Relaxed surfaces of Ca3SnO (Pm-3m)

Miller indices refer to the conventional cell with roughly a = 4.8 Å. A slab's termination, or an adsorbate's site, needn't be the most stable one. Unless it was free, the lattice is the bulk crystal's, which may come from another functional.

A (110) slab (15 Ca, 5 O and 5 Sn atoms), relaxed in r2SCAN:
25
Lattice="4.8171 0 0 0 6.8123 0 0 0 32.0509" pbc="T T F"
Ca 2.409 2.029 7.892
O 2.409 0.199 9.245
Ca 0 6.723 9.215
Sn 0 3.331 9.269
Ca 2.409 5.021 10.713
Ca 2.409 1.6 11.068
Ca 0 3.401 12.626
O 2.409 3.38 12.642
Sn 0 6.747 12.613
Ca 2.409 5.099 14.281
Ca 2.409 1.698 14.359
Sn 0 3.367 16.025
Ca 0 6.758 16.025
O 2.409 6.79 16.025
Ca 2.409 1.698 17.692
Ca 2.409 5.099 17.77
Ca 0 3.401 19.425
O 2.409 3.38 19.409
Sn 0 6.747 19.438
Ca 2.409 1.6 20.983
Ca 2.409 5.021 21.338
O 2.409 0.199 22.806
Sn 0 3.331 22.782
Ca 0 6.723 22.835
Ca 2.409 2.029 24.159

A (110) slab (15 Ca, 5 O and 5 Sn atoms), relaxed in r2SCAN with the first 10 atoms held:
25
Lattice="4.8171 0 0 0 6.8123 0 0 0 30.3478" pbc="T T F"
Ca 2.409 1.703 12.619
Ca 2.409 5.109 12.619
Ca 0 0 14.322
O 2.409 0 14.322
Sn 0 3.406 14.322
Ca 2.409 1.703 16.025
Ca 2.409 5.109 16.025
Sn 0 0 17.729
Ca 0 3.406 17.729
O 2.409 3.406 17.729
Ca 0 0 7.289
Sn 0 3.406 7.607
O 2.409 0 7.759
Ca 2.409 1.677 9.118
Ca 2.409 5.135 9.118
Ca 0 3.406 10.933
Sn 0 0 11.009
O 2.409 3.406 11.005
Ca 2.409 1.711 19.406
Ca 2.409 5.101 19.406
Ca 0 0 21.038
O 2.409 0 21.168
Sn 0 3.406 21.237
Ca 2.409 1.656 22.826
Ca 2.409 5.157 22.826

A (100) slab (9 Ca, 3 O and 3 Sn atoms), relaxed in r2SCAN with the first 5 atoms held:
15
Lattice="4.8171 0 0 0 4.8171 0 0 0 27.0626" pbc="T T F"
Sn 0 0 12.327
Ca 2.409 2.409 12.327
Ca 2.409 0 14.736
Ca 0 2.409 14.736
O 2.409 2.409 14.736
Ca 2.409 2.409 7.371
Sn 0 0 7.666
Ca 2.409 0 9.898
Ca 0 2.409 9.898
O 2.409 2.409 9.943
Ca 2.409 2.409 17.139
Sn 0 0 17.188
O 2.409 2.409 19.437
Ca 2.409 0 19.565
Ca 0 2.409 19.565

A (211) slab (18 Ca, 6 O and 6 Sn atoms), relaxed in r2SCAN:
30
Lattice="6.8123 0 0 0 8.3434 0 0 0 26.8193" pbc="T T F"
Ca 0.81 0.068 7.562
Sn 6.684 2.882 8.503
Ca 3.376 2.598 8.605
O 6.709 6.963 8.784
Ca 4.997 5.662 9.3
Ca 1.436 5.546 9.558
O 3.273 4.155 10.36
Sn 3.125 8.304 10.391
Ca 6.469 0.043 10.51
Ca 1.544 2.75 11.454
Ca 4.99 2.89 11.478
Ca 3.259 5.589 12.361
O 6.601 1.411 12.485
Sn 6.619 5.568 12.481
Ca 4.854 0.056 13.435
Ca 1.448 8.288 13.384
Sn 3.213 2.775 14.338
O 3.195 6.933 14.334
Ca 6.665 2.754 14.458
Ca 1.583 5.453 15.342
Ca 4.951 5.594 15.366
Ca 3.063 8.3 16.31
Sn 6.532 0.039 16.429
O 6.68 4.188 16.459
Ca 4.842 2.798 17.261
Ca 1.591 2.682 17.519
O 3.302 1.38 18.036
Ca 6.782 5.746 18.215
Sn 3.278 5.461 18.316
Ca 4.217 8.275 19.257

A (210) slab (36 Ca, 12 O and 12 Sn atoms), relaxed in r2SCAN:
60
Lattice="9.6341 0 0 0 10.7713 0 0 0 27.9455" pbc="T T F"
Sn 9.585 6.503 7.712
Ca 2.411 1.055 7.812
Ca 9.243 9.673 8.237
Ca 7.519 4.099 8.518
Ca 2.173 4.433 8.616
O 2.608 9.879 8.697
Ca 4.977 9.866 8.688
O 7.166 9.586 8.871
Sn 4.789 2.309 9.529
Ca 2.242 7.749 9.532
Sn 0.09 2.114 9.695
Ca 7.323 7.529 9.716
Ca 7.325 0.12 10.661
O 2.419 5.407 10.72
O 7.217 5.34 10.752
Ca 4.817 5.354 10.789
Ca 9.633 5.43 10.82
Ca 2.341 10.738 10.822
Ca 2.415 3.235 11.804
Ca 7.232 3.246 11.83
Sn 4.812 8.594 11.754
Sn 0.004 8.645 11.906
Ca 0.003 1.089 12.935
O 2.419 1.087 12.93
Ca 4.828 1.075 12.87
O 7.232 1.104 12.895
Ca 7.231 6.448 12.913
Ca 2.41 6.507 12.857
Ca 7.228 9.69 13.901
Sn 0.003 4.307 13.992
Sn 4.82 4.31 13.953
Ca 2.411 9.699 14.044
Ca 2.414 2.169 15.032
Ca 4.82 7.528 15.01
O 7.236 7.53 15.016
Ca 7.227 2.11 15.088
Ca 0.011 7.542 15.076
O 2.415 7.513 15.051
Sn 4.821 10.743 16.04
Ca 2.415 5.371 16.116
Ca 7.232 5.382 16.142
Sn 9.629 0.023 16.192
Ca 4.816 3.187 17.125
Ca 7.158 8.65 17.124
O 7.236 3.21 17.226
Ca 0 3.263 17.156
O 2.4 3.277 17.193
Ca 2.508 8.497 17.284
Ca 2.506 1.088 18.229
Sn 4.907 6.503 18.25
Ca 7.059 0.868 18.413
Sn 9.606 6.308 18.416
O 2.349 9.802 19.075
O 7.425 9.509 19.249
Ca 6.99 4.184 19.329
Ca 0.16 9.523 19.258
Ca 2.702 4.518 19.427
Ca 4.426 9.715 19.709
Ca 7.229 7.562 20.134
Sn 4.768 2.114 20.233
